Relaxed point defects in TlSbGe3Te5 (Cm)

Each is one defect in a periodic cell, named by the atoms that it adds and removes. Nearby atoms may have rearranged, and its site needn't be the most stable one. Unless it was free, the lattice is the bulk crystal's, which may come from another functional.

Sb in place of one Tl atom (Ge15Sb6Te25Tl4, charge +1, atomic moments summing to 0.5 μB), relaxed in r2SCAN+rVV10:
50
Lattice="-5.7261 0 9.4051 -7.3982 10.6438 -0.0211 -7.3982 -10.6438 -0.0211" pbc="T T T"
Tl -7.493 -2.103 0.089
Sb -14.787 0.014 0.12
Tl -7.496 2.118 0.097
Tl -7.512 -6.31 0.174
Tl -7.505 6.327 0.169
Te -9.843 -4.203 1.144
Te -2.358 -2.086 1.137
Te -2.348 2.086 1.145
Te -9.84 4.207 1.148
Te -9.751 -0.002 1.304
Ge -4.144 -4.295 1.725
Ge -4.146 4.325 1.723
Ge -11.539 -2.088 1.889
Ge -11.531 2.114 1.895
Ge -4.031 0.011 2.025
Te -13.811 -0.004 2.924
Te -13.63 -4.276 3.125
Te -13.627 4.267 3.129
Te -6.263 -2.13 3.15
Te -6.261 2.118 3.155
Ge -15.469 -2.142 3.822
Ge -15.454 2.165 3.832
Ge -8.009 -4.23 3.916
Ge -8.05 0.009 3.873
Ge -8.004 4.25 3.922
Te -3.034 -0.009 4.684
Te -10.451 -6.394 4.828
Te -10.402 -2.142 4.788
Te -10.398 2.125 4.795
Te -10.449 6.378 4.827
Ge -12.187 -8.542 5.566
Ge -12.184 -4.228 5.568
Ge -12.184 4.241 5.571
Ge -12.179 8.56 5.559
Ge -12.029 0.009 5.76
Te -7.061 -4.291 6.538
Te -14.517 -2.078 6.452
Te -14.503 2.074 6.457
Te -7.054 4.277 6.54
Te -7.026 -0.008 6.618
Sb -9.003 -6.372 7.482
Sb -9.021 -2.099 7.549
Sb -9.011 6.385 7.488
Sb -16.451 0.002 7.575
Sb -9.007 2.111 7.555
Te -11.046 0.008 8.362
Te -10.999 -4.249 8.54
Te -10.997 4.254 8.54
Te -18.511 -2.083 8.612
Te -18.52 2.085 8.624

Sb in place of one Ge atom (Ge14Sb6Te25Tl5, charge -1), relaxed in r2SCAN+rVV10:
50
Lattice="-5.7261 0 9.4051 -7.3982 10.6438 -0.0211 -7.3982 -10.6438 -0.0211" pbc="T T T"
Tl -7.481 -6.373 0.113
Tl -7.509 -2.084 0.136
Tl -0.1 0.007 0.129
Tl -7.507 2.092 0.138
Tl -7.482 6.386 0.11
Te -9.822 -4.252 1.14
Te -2.419 -2.164 1.12
Te -2.422 2.16 1.124
Te -9.818 4.25 1.143
Te -9.81 -0.004 1.258
Ge -4.196 -4.277 1.755
Ge -4.196 4.304 1.759
Ge -11.507 -2.101 1.915
Ge -11.504 2.121 1.915
Sb -4.162 0.009 2.002
Te -13.658 -4.252 3.107
Te -13.648 -0.004 3.076
Te -13.652 4.245 3.107
Te -6.28 -2.149 3.156
Te -6.28 2.142 3.161
Ge -8.015 -4.262 3.925
Ge -15.406 -2.071 3.878
Ge -8.084 0.011 3.861
Ge -15.398 2.094 3.882
Ge -8.018 4.285 3.93
Te -10.434 -2.139 4.659
Te -10.433 2.125 4.661
Te -10.444 -6.391 4.81
Te -2.991 -0.002 4.804
Te -10.445 6.38 4.808
Ge -12.212 -4.242 5.548
Ge -12.093 0.006 5.593
Ge -12.213 4.259 5.551
Ge -12.129 -8.508 5.688
Ge -12.127 8.53 5.683
Te -7.05 -4.26 6.517
Te -14.471 -2.109 6.471
Te -7.109 -0.005 6.502
Te -14.464 2.103 6.473
Te -7.051 4.255 6.52
Sb -9.072 -2.079 7.507
Sb -9.075 2.082 7.51
Sb -16.446 4.227 7.509
Sb -9.053 6.42 7.524
Sb -16.493 0.004 7.559
Te -11.041 0.003 8.342
Te -11.045 -4.24 8.531
Te -18.418 -2.101 8.474
Te -18.416 2.116 8.482
Te -11.046 4.251 8.532

Sb in place of one Ge atom (Ge14Sb6Te25Tl5, charge -2, atomic moments summing to 0.5 μB), relaxed in r2SCAN+rVV10:
50
Lattice="-5.7261 0 9.4051 -7.3982 10.6438 -0.0211 -7.3982 -10.6438 -0.0211" pbc="T T T"
Tl -7.479 -6.371 0.112
Tl -7.508 -2.127 0.142
Tl -0.115 -0.006 0.148
Tl -7.508 2.118 0.139
Tl -7.478 6.356 0.11
Te -9.848 -4.27 1.185
Te -2.43 -2.195 1.153
Te -9.828 -0.012 1.234
Te -2.433 2.168 1.155
Te -9.849 4.245 1.184
Ge -11.533 -2.107 1.928
Ge -11.533 2.105 1.927
Ge -11.547 -6.358 1.954
Sb -4.185 -0.004 1.992
Ge -11.546 6.357 1.953
Te -13.692 -4.257 3.088
Te -13.662 -0.014 3.085
Te -13.689 4.23 3.091
Te -6.3 -2.164 3.158
Te -6.304 2.135 3.156
Ge -8.056 -4.31 3.9
Ge -15.409 -2.11 3.886
Ge -8.066 -0.004 3.889
Ge -15.41 2.11 3.885
Ge -8.055 4.308 3.901
Te -10.438 -2.141 4.648
Te -10.436 2.114 4.645
Te -10.451 -6.398 4.693
Te -10.451 6.372 4.693
Te -3.015 -0.014 4.811
Ge -12.147 -4.24 5.629
Ge -12.104 0 5.604
Ge -12.143 4.237 5.629
Ge -12.131 -8.519 5.686
Ge -12.128 8.518 5.688
Te -7.104 -4.284 6.502
Te -14.475 -2.136 6.475
Te -7.097 -0.014 6.498
Te -14.478 2.113 6.475
Te -7.106 4.26 6.502
Sb -9.097 -2.127 7.516
Sb -9.096 2.103 7.513
Sb -9.076 -6.4 7.567
Sb -16.473 -0.01 7.559
Sb -9.076 6.38 7.565
Te -11.053 -4.256 8.442
Te -11.06 -0.004 8.357
Te -11.048 4.244 8.44
Te -18.431 -2.12 8.469
Te -18.43 2.106 8.468

Sb in place of one Te atom (Ge15Sb6Te24Tl5, charge +1), relaxed in r2SCAN+rVV10:
50
Lattice="-5.7261 0 9.4051 -7.3982 10.6438 -0.0211 -7.3982 -10.6438 -0.0211" pbc="T T T"
Tl -7.538 -6.389 0.114
Tl -7.511 -2.065 0.111
Tl -7.509 2.068 0.115
Tl -7.539 6.391 0.114
Tl -0.154 0.002 0.171
Te -9.762 -4.226 1.146
Sb -9.74 -0.002 1.123
Te -9.762 4.226 1.148
Te -2.394 -2.147 1.188
Te -2.394 2.148 1.194
Ge -4.135 -4.275 1.743
Ge -11.505 -2.118 1.691
Ge -11.504 2.121 1.691
Ge -4.135 4.286 1.744
Ge -4.003 0.004 2.132
Te -13.645 -4.236 3.112
Te -6.232 -2.147 3.108
Te -13.653 -0.004 3.1
Te -6.228 2.142 3.109
Te -13.647 4.231 3.113
Ge -8.012 -4.272 3.91
Ge -15.418 -2.063 3.866
Ge -7.963 0.007 3.863
Ge -15.413 2.073 3.869
Ge -8.01 4.288 3.909
Te -3.043 -0.01 4.727
Te -10.447 -6.376 4.812
Te -10.444 -2.141 4.807
Te -10.446 2.129 4.809
Te -10.448 6.358 4.807
Ge -12.226 -8.512 5.519
Ge -12.226 8.515 5.515
Ge -12.263 -4.24 5.555
Ge -12.264 4.247 5.554
Ge -12.176 0.005 5.668
Te -7.053 -4.266 6.51
Te -14.468 -2.13 6.508
Te -7.076 -0.007 6.494
Te -14.465 2.115 6.512
Te -7.054 4.251 6.511
Sb -9.094 -6.393 7.438
Sb -9.094 6.395 7.435
Sb -9.105 -2.112 7.454
Sb -9.105 2.109 7.456
Sb -16.344 0 7.719
Te -11.048 -0.001 8.433
Te -18.442 -2.125 8.545
Te -18.441 2.122 8.544
Te -11.059 -4.248 8.587
Te -11.061 4.249 8.59

Sb in place of one Te atom (Ge15Sb6Te24Tl5, charge -1), relaxed in r2SCAN+rVV10:
50
Lattice="-5.7261 0 9.4051 -7.3982 10.6438 -0.0211 -7.3982 -10.6438 -0.0211" pbc="T T T"
Tl -7.493 -6.381 0.11
Tl -7.518 -2.105 0.119
Tl -0.1 0.002 0.119
Tl -7.518 2.114 0.12
Tl -7.49 6.384 0.108
Te -9.897 -4.26 1.092
Te -2.491 -2.138 1.109
Te -2.493 2.125 1.108
Te -9.895 4.247 1.091
Sb -9.772 -0.004 1.176
Ge -11.558 -6.373 2.108
Ge -11.485 -2.012 2.092
Ge -4.171 0.005 2.134
Ge -11.48 2.026 2.085
Ge -11.558 6.387 2.106
Te -6.334 -6.388 3.018
Te -6.332 -2.148 3.004
Te -13.728 -0.004 2.989
Te -6.334 2.133 3.008
Te -6.336 6.376 3.019
Ge -7.991 0.005 3.843
Ge -7.996 -4.279 3.89
Ge -15.399 -2.121 3.885
Ge -15.398 2.14 3.887
Ge -7.999 4.292 3.892
Te -3.062 -0.006 4.627
Te -10.462 -6.383 4.652
Te -10.465 -2.12 4.656
Te -10.46 2.107 4.651
Te -10.459 6.371 4.651
Ge -12.152 -8.522 5.624
Ge -12.19 -4.227 5.626
Ge -12.182 0.008 5.628
Ge -12.189 4.24 5.622
Ge -12.151 8.533 5.623
Te -14.442 -2.136 6.438
Te -7.045 -0.001 6.444
Te -14.441 2.137 6.441
Te -7.041 -4.258 6.451
Te -7.041 4.256 6.453
Sb -16.421 -4.273 7.658
Sb -9.012 -2.121 7.659
Sb -9.011 2.119 7.658
Sb -16.42 4.274 7.659
Sb -16.356 0 7.798
Te -11.08 -8.511 8.287
Te -11.093 -4.236 8.302
Te -11.092 0.007 8.279
Te -11.091 4.249 8.296
Te -11.08 8.527 8.283

Te in place of one Tl atom (Ge15Sb5Te26Tl4, charge +1), relaxed in r2SCAN+rVV10:
50
Lattice="-5.7261 0 9.4051 -7.3982 10.6438 -0.0211 -7.3982 -10.6438 -0.0211" pbc="T T T"
Tl -7.476 -2.126 0.119
Te -0.222 0.012 0.093
Tl -7.472 2.155 0.127
Tl -7.562 -6.274 0.176
Tl -7.551 6.287 0.174
Te -9.811 0.007 1.072
Te -9.833 -4.173 1.2
Te -9.839 4.189 1.197
Te -2.243 -2.073 1.275
Te -2.246 2.085 1.279
Ge -4.095 -4.297 1.689
Ge -11.637 -2.055 1.712
Ge -11.638 2.096 1.713
Ge -4.095 4.344 1.701
Ge -4.036 0.014 1.91
Te -13.576 -4.255 3.14
Te -6.229 -2.155 3.132
Te -6.221 2.133 3.135
Te -13.584 4.245 3.146
Te -13.524 0 3.186
Ge -8.069 0.009 3.749
Ge -8.016 -4.258 3.907
Ge -15.362 -2.047 3.879
Ge -15.366 2.073 3.883
Ge -7.997 4.272 3.911
Te -3.032 -0.014 4.749
Te -10.418 -6.415 4.862
Te -10.393 -2.161 4.885
Te -10.394 2.136 4.884
Te -10.42 6.388 4.864
Ge -12.218 -8.562 5.523
Ge -4.826 -2.078 5.534
Ge -12.205 -4.285 5.582
Ge -12.21 4.29 5.588
Ge -12.17 0.003 5.655
Te -7.135 -0.008 6.31
Te -7.067 -4.29 6.555
Te -14.474 -2.077 6.562
Te -14.471 2.067 6.568
Te -7.058 4.276 6.55
Sb -9.033 -6.394 7.485
Sb -9.071 -2.071 7.479
Sb -9.067 2.074 7.48
Sb -9.038 6.397 7.477
Sb -16.444 0.004 7.569
Te -10.968 -4.251 8.572
Te -18.586 -2.102 8.604
Te -10.992 0.007 8.555
Te -18.588 2.109 8.606
Te -10.958 4.262 8.574

Te in place of one Tl atom (Ge15Sb5Te26Tl4, charge +3), relaxed in r2SCAN+rVV10:
50
Lattice="-5.7261 0 9.4051 -7.3982 10.6438 -0.0211 -7.3982 -10.6438 -0.0211" pbc="T T T"
Tl -7.488 -2.136 0.083
Tl -7.495 2.152 0.09
Tl -7.533 -6.287 0.174
Te -14.784 0.02 0.171
Tl -7.524 6.305 0.176
Te -9.843 -4.201 1.17
Te -2.362 -2.123 1.189
Te -9.746 -0.004 1.243
Te -2.368 2.153 1.195
Te -9.844 4.202 1.172
Ge -4.162 -4.326 1.702
Ge -4.167 4.35 1.697
Ge -11.563 -2.079 1.764
Ge -11.554 2.098 1.786
Ge -4.033 0.017 1.894
Te -13.804 -0.002 2.929
Te -13.634 -4.266 3.137
Te -6.252 -2.126 3.14
Te -6.253 2.112 3.142
Te -13.626 4.269 3.131
Ge -15.48 -2.168 3.826
Ge -8.02 0.005 3.845
Ge -15.465 2.193 3.832
Ge -8.016 -4.241 3.919
Ge -8.015 4.263 3.921
Te -3.037 -0.008 4.801
Te -10.444 -6.393 4.864
Te -10.407 -2.14 4.875
Te -10.403 2.126 4.873
Te -10.438 6.379 4.864
Ge -12.226 8.55 5.549
Ge -12.239 -8.532 5.558
Ge -12.198 -4.242 5.572
Ge -12.198 4.258 5.572
Ge -12.015 0.011 5.818
Te -7.051 -4.284 6.546
Te -14.494 -2.084 6.46
Te -14.487 2.08 6.46
Te -7.033 4.254 6.543
Te -6.984 -0.013 6.657
Sb -16.428 0 7.434
Sb -9.02 -6.381 7.492
Sb -9.004 -2.129 7.526
Sb -8.986 2.137 7.522
Sb -9.028 6.389 7.503
Te -10.991 -4.264 8.542
Te -11.033 0.007 8.452
Te -10.988 4.268 8.536
Te -18.47 -2.178 8.568
Te -18.499 2.164 8.595

Te in place of one Tl atom (Ge15Sb5Te26Tl4, charge -1), loosely relaxed in r2SCAN+rVV10:
50
Lattice="-5.7261 0 9.4051 -7.3982 10.6438 -0.0211 -7.3982 -10.6438 -0.0211" pbc="T T T"
Tl -7.426 -2.103 0.031
Tl -7.444 6.377 0.077
Tl -7.565 -6.452 0.154
Tl -7.381 2.11 0.205
Te -9.815 -4.17 1.129
Te -9.78 -0.026 1.097
Te -2.338 -2.149 1.242
Te -9.737 4.248 1.174
Ge -11.645 -2.059 1.621
Te -9.934 -8.463 1.825
Ge -4.046 -4.206 1.785
Ge -11.49 2.169 1.823
Ge -4.228 4.496 1.765
Ge -4.108 -0.14 2.093
Te -13.716 -0.006 3
Te -13.639 -4.254 3.117
Te -6.258 -2.225 3.073
Te -13.632 4.179 3.144
Te -6.208 2.107 3.195
Ge -8.013 0.001 3.679
Ge -15.459 -2.064 3.841
Ge -7.994 -4.312 3.931
Ge -7.991 4.253 3.888
Ge -15.362 2.099 4.036
Te -10.449 2.072 4.582
Te -10.435 -2.209 4.842
Te -3.027 -0.083 4.832
Te -10.413 6.329 4.813
Te -10.403 -6.444 4.91
Ge -12.268 0.003 5.486
Ge -12.18 4.21 5.528
Ge -12.209 8.422 5.52
Ge -12.217 -4.282 5.616
Ge -12.148 -8.507 5.699
Te -7.119 -0.181 6.248
Te -6.972 -4.306 6.496
Te -14.403 -2.144 6.476
Te -7.066 4.27 6.499
Te -14.307 2.073 6.66
Sb -8.917 1.95 7.314
Sb -9.094 -2.176 7.459
Sb -9.094 6.461 7.536
Sb -16.35 0.03 7.573
Sb -16.423 4.182 7.605
Te -18.514 -2 8.488
Te -10.913 -0.009 8.528
Te -18.284 2.122 8.482
Te -10.991 -4.338 8.561
Te -10.894 4.211 8.568
Te -6.883 1.039 9.158

Te in place of one Tl atom (Ge15Sb5Te26Tl4, charge -3), relaxed in r2SCAN+rVV10:
50
Lattice="-5.7261 0 9.4051 -7.3982 10.6438 -0.0211 -7.3982 -10.6438 -0.0211" pbc="T T T"
Tl -7.534 -6.53 0.093
Tl -7.498 -2.182 0.105
Tl -7.549 2.168 0.056
Tl -7.533 6.555 0.105
Te -14.771 0.223 0.837
Te -9.88 -4.299 1.076
Te -9.794 -0.012 1.149
Te -2.782 2.273 1.094
Te -9.842 4.282 1.109
Te -2.637 -2.19 1.154
Ge -4.327 0.019 1.948
Ge -11.464 2.073 1.994
Ge -11.669 -6.272 2.109
Ge -11.489 -2.056 2.062
Ge -11.653 6.302 2.083
Te -6.345 -6.468 2.996
Ge -15.396 1.661 2.982
Te -6.366 6.436 3.038
Te -6.318 -2.107 3.075
Te -6.312 2.104 3.128
Te -13.185 -0.075 3.515
Ge -15.211 -1.964 3.843
Ge -7.969 -4.299 3.886
Ge -8.033 4.279 3.906
Ge -8.005 0.007 4.083
Te -10.459 -6.415 4.644
Te -10.359 -2.183 4.672
Te -3.002 0.026 4.701
Te -10.387 2.124 4.68
Te -10.483 6.419 4.656
Ge -12.165 -8.524 5.607
Ge -12.235 4.264 5.644
Ge -12.176 8.55 5.627
Ge -12.11 -4.298 5.654
Ge -11.852 -0.034 5.855
Te -6.945 -4.201 6.428
Te -14.39 2.16 6.432
Te -14.386 -2.158 6.455
Te -7.037 4.266 6.459
Te -7.011 0.023 6.688
Sb -16.364 0.054 7.383
Sb -16.541 -4.132 7.623
Sb -9.048 2.206 7.563
Sb -16.353 4.109 7.571
Sb -9.048 -2.174 7.753
Te -11.1 -4.333 8.311
Te -18.427 -2.014 8.299
Te -18.315 2.138 8.326
Te -11.149 4.332 8.309
Te -11.023 0.02 8.705

Te in place of one Tl atom (Ge15Sb5Te26Tl4, charge -5), loosely relaxed in r2SCAN+rVV10:
50
Lattice="-5.7261 0 9.4051 -7.3982 10.6438 -0.0211 -7.3982 -10.6438 -0.0211" pbc="T T T"
Tl -7.535 -2.237 0.01
Tl -7.533 2.243 0.022
Tl -7.54 -6.569 0.087
Tl -7.561 6.567 0.085
Te -14.917 0.002 1.01
Te -9.796 -4.335 1.159
Te -2.727 -2.262 1.181
Te -9.665 -0.007 1.173
Te -2.722 2.258 1.173
Te -9.804 4.32 1.168
Ge -11.429 -2.119 1.817
Ge -11.441 2.121 1.846
Ge -4.292 -4.385 1.925
Ge -4.292 4.399 1.92
Ge -4.299 0.015 1.963
Te -13.724 -4.157 2.998
Te -13.702 4.132 3.016
Te -6.325 -2.115 3.178
Ge -15.225 -1.671 3.22
Te -6.333 2.124 3.181
Ge -15.168 1.687 3.303
Te -12.99 -0.019 3.484
Ge -8.139 -4.27 3.871
Ge -8.124 4.315 3.861
Ge -8.038 0.018 4.095
Te -10.478 -6.425 4.561
Te -10.495 6.421 4.555
Te -10.344 -2.214 4.744
Te -10.357 2.197 4.749
Te -3.048 -0.007 4.775
Ge -12.184 -8.46 5.582
Ge -12.138 -4.284 5.576
Ge -12.139 4.304 5.572
Ge -12.203 8.484 5.567
Ge -12.076 0.054 5.978
Te -14.39 -2.136 6.448
Te -14.382 2.112 6.443
Te -7.089 -4.285 6.471
Te -7.089 4.271 6.476
Te -7.085 0.009 6.715
Sb -16.328 -0.01 7.405
Sb -9.164 -6.516 7.503
Sb -9.152 6.512 7.502
Sb -9.057 -2.235 7.58
Sb -9.064 2.249 7.607
Te -11.09 -4.403 8.368
Te -11.091 4.405 8.388
Te -18.326 -2.067 8.466
Te -18.325 2.066 8.454
Te -11.037 0.007 8.767

Te in place of one Tl atom (Ge15Sb5Te26Tl4, charge +2, atomic moments summing to 0.6 μB), relaxed in r2SCAN+rVV10:
50
Lattice="-5.7261 0 9.4051 -7.3982 10.6438 -0.0211 -7.3982 -10.6438 -0.0211" pbc="T T T"
Tl -7.49 -2.123 0.114
Te -0.103 0.013 0.123
Tl -7.493 2.143 0.12
Tl -7.562 -6.275 0.176
Tl -7.551 6.292 0.177
Te -9.801 -0.001 1.14
Te -9.843 -4.183 1.193
Te -2.293 -2.096 1.22
Te -2.296 2.113 1.223
Te -9.843 4.187 1.193
Ge -4.123 -4.317 1.697
Ge -11.62 -2.071 1.713
Ge -11.618 2.097 1.723
Ge -4.125 4.345 1.702
Ge -4.059 0.013 1.845
Te -13.598 -4.261 3.137
Te -6.232 -2.133 3.146
Te -13.598 0 3.131
Te -13.595 4.259 3.136
Te -6.229 2.116 3.15
Ge -8.019 0.009 3.84
Ge -8.012 -4.248 3.912
Ge -15.401 -2.076 3.859
Ge -15.394 2.106 3.861
Ge -8.007 4.272 3.915
Te -3.011 -0.007 4.783
Te -10.423 -6.403 4.864
Te -10.4 -2.151 4.876
Te -10.399 2.13 4.876
Te -10.421 6.384 4.866
Ge -12.211 -8.554 5.538
Ge -12.204 8.572 5.53
Ge -12.203 -4.27 5.574
Ge -12.204 4.282 5.576
Ge -12.139 0.008 5.666
Te -14.48 -2.086 6.527
Te -7.06 -0.008 6.493
Te -14.473 2.079 6.526
Te -7.051 4.261 6.549
Te -7.061 -4.286 6.551
Sb -9.024 -6.374 7.483
Sb -9.066 -2.105 7.504
Sb -16.426 0.002 7.522
Sb -9.057 2.112 7.501
Sb -9.03 6.382 7.488
Te -11.014 0.007 8.526
Te -10.987 -4.256 8.564
Te -18.542 -2.141 8.572
Te -18.562 2.132 8.589
Te -10.979 4.264 8.564

Te in place of one Tl atom (Ge15Sb5Te26Tl4, charge -6, atomic moments summing to 0.5 μB), loosely relaxed in r2SCAN+rVV10:
50
Lattice="-5.7261 0 9.4051 -7.3982 10.6438 -0.0211 -7.3982 -10.6438 -0.0211" pbc="T T T"
Tl -7.508 -2.22 -0.007
Tl -7.514 2.226 -0.002
Tl -7.55 -6.58 0.089
Tl -7.576 6.582 0.087
Te -15.005 0.001 0.924
Te -9.757 -4.327 1.177
Te -9.628 -0.006 1.185
Te -9.773 4.312 1.183
Te -2.753 -2.278 1.281
Te -2.742 2.271 1.289
Ge -11.404 -2.101 1.885
Ge -11.427 2.102 1.91
Ge -4.288 -4.411 1.959
Ge -4.322 0.016 1.991
Ge -4.284 4.423 1.954
Te -13.734 -4.114 3.007
Te -13.717 4.091 3.022
Ge -15.298 -1.625 3.148
Te -6.343 -2.136 3.185
Ge -15.241 1.636 3.215
Te -6.346 2.143 3.182
Te -12.977 -0.016 3.414
Ge -8.134 4.333 3.85
Ge -8.151 -4.285 3.861
Ge -8.076 0.017 4.053
Te -10.484 -6.426 4.583
Te -10.503 6.419 4.574
Te -10.309 -2.227 4.73
Te -3.079 -0.006 4.718
Te -10.319 2.221 4.74
Ge -12.201 -8.459 5.575
Ge -12.143 -4.28 5.594
Ge -12.149 4.297 5.588
Ge -12.217 8.481 5.572
Ge -12.038 0.052 5.889
Te -14.375 -2.11 6.44
Te -14.372 2.078 6.426
Te -7.084 -4.291 6.47
Te -7.079 4.285 6.472
Te -7.105 0.006 6.673
Sb -16.326 -0.012 7.434
Sb -9.139 -6.542 7.518
Sb -16.52 -4.106 7.496
Sb -9.057 -2.221 7.571
Sb -9.068 2.238 7.597
Te -11.074 -4.403 8.374
Te -11.075 4.41 8.399
Te -18.291 -2.066 8.504
Te -18.29 2.061 8.499
Te -11.004 0.008 8.697

Te in place of one Ge atom (Ge14Sb5Te26Tl5, charge +2), relaxed in r2SCAN+rVV10:
50
Lattice="-5.7261 0 9.4051 -7.3982 10.6438 -0.0211 -7.3982 -10.6438 -0.0211" pbc="T T T"
Tl -7.586 -6.392 0.132
Tl -7.562 -2.128 0.118
Tl -0.12 0.004 0.125
Tl -7.565 2.134 0.11
Tl -7.588 6.412 0.13
Te -9.804 -4.247 1.24
Te -2.43 -2.079 1.223
Te -9.795 -0.006 1.239
Te -2.427 2.082 1.22
Te -9.788 4.231 1.229
Ge -4.123 -4.231 1.733
Ge -11.572 -2.139 1.721
Ge -4.233 0.013 1.668
Ge -11.56 2.161 1.717
Ge -4.135 4.247 1.729
Te -13.631 -4.255 3.13
Te -6.096 -2.316 3.08
Te -13.665 -0.008 3.089
Te -6.131 2.276 3.086
Te -13.622 4.233 3.129
Ge -8.016 -4.296 3.911
Ge -15.409 -2.112 3.887
Te -8.064 0.01 3.859
Ge -15.408 2.126 3.884
Ge -8.036 4.309 3.92
Te -10.442 -6.402 4.885
Te -10.455 -2.169 4.881
Te -3.025 -0.013 4.879
Te -10.464 2.17 4.883
Te -10.438 6.379 4.889
Ge -12.213 -8.497 5.625
Ge -12.297 -4.3 5.565
Ge -12.259 0.007 5.571
Ge -12.29 4.307 5.57
Ge -12.213 8.499 5.617
Te -7.063 -4.26 6.549
Te -14.454 -2.117 6.512
Te -14.459 2.105 6.51
Te -7.059 4.248 6.549
Te -7.051 -0.006 6.569
Sb -16.491 0 7.436
Sb -9.069 -6.395 7.523
Sb -9.117 -2.15 7.541
Sb -9.117 2.149 7.541
Sb -9.067 6.392 7.53
Te -18.429 -2.138 8.536
Te -11.072 0.007 8.491
Te -18.433 2.146 8.537
Te -11.032 -4.262 8.596
Te -11.038 4.275 8.592

Te in place of one Ge atom (Ge14Sb5Te26Tl5, charge -2), loosely relaxed in r2SCAN+rVV10:
50
Lattice="-5.7261 0 9.4051 -7.3982 10.6438 -0.0211 -7.3982 -10.6438 -0.0211" pbc="T T T"
Tl -7.502 2.075 0.045
Tl -7.506 6.275 0.087
Tl -7.638 -6.356 0.174
Tl -7.661 -2.13 0.181
Tl -14.895 -0.069 0.212
Te -9.936 4.2 0.937
Te -9.936 0.031 1.15
Te -9.915 -4.237 1.198
Te -2.403 -2.244 1.225
Te -2.408 2.074 1.32
Ge -4.289 -4.342 1.684
Ge -11.769 2.17 1.728
Ge -4.155 4.224 1.867
Ge -4.104 -0.09 2.093
Ge -11.434 -2.066 2.257
Te -13.577 -4.162 3.065
Te -6.292 -2.188 3.093
Te -6.251 2.071 3.059
Te -13.69 4.201 3.093
Te -13.645 0.046 3.173
Ge -8.221 -4.212 3.897
Ge -15.339 -2.03 3.863
Ge -7.987 -0.088 3.882
Ge -15.495 2.112 3.872
Ge -7.843 4.313 3.886
Te -10.169 2.549 4.054
Te -10.486 -6.443 4.656
Te -10.252 -2.367 4.781
Te -10.425 6.465 4.797
Te -3.057 -0.036 4.864
Ge -11.99 4.178 5.412
Ge -12.216 -4.335 5.528
Ge -12.229 -8.533 5.558
Ge -12.213 8.485 5.745
Te -11.343 0.913 5.991
Te -7.075 -4.387 6.492
Te -14.482 -2.071 6.478
Te -7.079 -0.058 6.506
Te -14.719 2.144 6.545
Te -7.061 4.209 6.469
Sb -9.072 6.442 7.445
Sb -9.204 -6.462 7.461
Sb -8.945 -2.247 7.645
Sb -16.594 0.003 7.575
Sb -9.212 1.911 7.723
Te -11.225 -8.524 8.377
Te -11.12 8.446 8.438
Te -11.158 -4.219 8.522
Te -10.982 4.195 8.527
Te -10.926 -0.154 8.908

Te in place of one Ge atom (Ge14Sb5Te26Tl5, charge -4), relaxed in r2SCAN+rVV10:
50
Lattice="-5.7261 0 9.4051 -7.3982 10.6438 -0.0211 -7.3982 -10.6438 -0.0211" pbc="T T T"
Tl -7.542 -6.29 0.192
Tl -7.544 6.294 0.186
Tl -7.515 -1.869 0.425
Tl -7.516 1.869 0.428
Te -10.198 -0.003 0.946
Te -2.377 -2.101 1.184
Te -2.381 2.084 1.178
Te -9.679 -4.11 1.304
Te -9.675 4.099 1.303
Ge -4.125 -4.215 1.761
Ge -4.131 4.216 1.767
Ge -11.669 -2.225 1.864
Ge -4.13 0.004 1.928
Ge -11.665 2.235 1.869
Te -13.784 -0.003 3.084
Te -13.687 -4.241 3.205
Te -5.825 -2.446 3.163
Te -8.409 0.002 3.176
Te -5.818 2.428 3.168
Te -13.695 4.23 3.213
Ge -7.934 -4.191 3.91
Ge -7.918 4.203 3.914
Ge -15.499 -2.088 3.96
Ge -15.488 2.113 3.969
Te -3.062 -0.011 4.547
Te -10.584 -2.126 4.696
Te -10.59 2.122 4.7
Te -10.333 -6.232 4.935
Te -10.334 6.219 4.94
Ge -12.07 -8.423 5.584
Ge -12.264 0.009 5.587
Ge -12.068 8.456 5.579
Ge -12.268 -4.125 5.702
Ge -12.263 4.143 5.716
Te -7.08 -0.009 6.248
Te -7.005 -4.246 6.574
Te -14.555 -2.083 6.603
Te -14.556 2.074 6.604
Te -6.99 4.228 6.574
Sb -9.014 -2.003 7.424
Sb -16.784 -0.002 7.44
Sb -9.016 2.002 7.433
Sb -9.047 -6.306 7.588
Sb -9.039 6.304 7.584
Te -10.981 0.003 8.346
Te -18.486 -2.202 8.541
Te -18.487 2.208 8.548
Te -11.057 -4.129 8.593
Te -11.051 4.136 8.591
Tl -5.95 -0.002 9.319

Te in place of one Ge atom (Ge14Sb5Te26Tl5, charge -6), loosely relaxed in r2SCAN+rVV10:
50
Lattice="-5.7261 0 9.4051 -7.3982 10.6438 -0.0211 -7.3982 -10.6438 -0.0211" pbc="T T T"
Tl -7.542 -2.141 0.014
Tl -7.54 2.161 0.009
Tl -7.497 -6.468 0.068
Tl -14.853 -0.015 0.08
Tl -7.492 6.462 0.054
Te -2.337 -2.169 1.119
Te -2.319 2.128 1.112
Te -9.747 -4.341 1.243
Te -9.762 4.324 1.249
Te -9.706 -0.004 1.495
Ge -11.471 -6.429 1.902
Ge -11.539 -2.15 1.888
Ge -11.544 2.178 1.899
Ge -11.501 6.416 1.912
Te -4.348 -0.017 2.94
Te -13.582 -0.02 3.014
Te -13.584 -4.319 3.052
Te -6.845 -2.323 3.067
Te -6.849 2.295 3.076
Te -13.596 4.28 3.059
Ge -15.445 -2.062 3.833
Ge -15.485 2.059 3.839
Ge -8.373 -4.424 3.868
Ge -8.333 4.443 3.882
Ge -8.442 0.005 3.995
Te -10.503 -6.62 4.605
Te -10.524 6.583 4.593
Te -10.448 -2.216 4.79
Te -10.457 2.193 4.79
Ge -4.923 -1.755 4.981
Ge -4.918 1.738 4.994
Te -17.125 -0.02 5.176
Ge -12.24 4.393 5.55
Ge -12.239 -4.37 5.558
Ge -12.158 0.014 5.689
Te -14.295 -2.25 6.363
Te -14.308 2.233 6.369
Te -7.098 -4.25 6.464
Te -7.039 -0.013 6.547
Te -7.071 4.225 6.464
Sb -9.036 -6.347 7.508
Sb -9.022 6.337 7.51
Sb -9.023 -2.16 7.622
Sb -9.006 2.148 7.623
Sb -16.131 0.01 7.767
Te -11.061 0.009 8.408
Te -10.987 -4.304 8.464
Te -18.213 -2.074 8.532
Te -18.227 2.068 8.535
Te -10.968 4.304 8.476
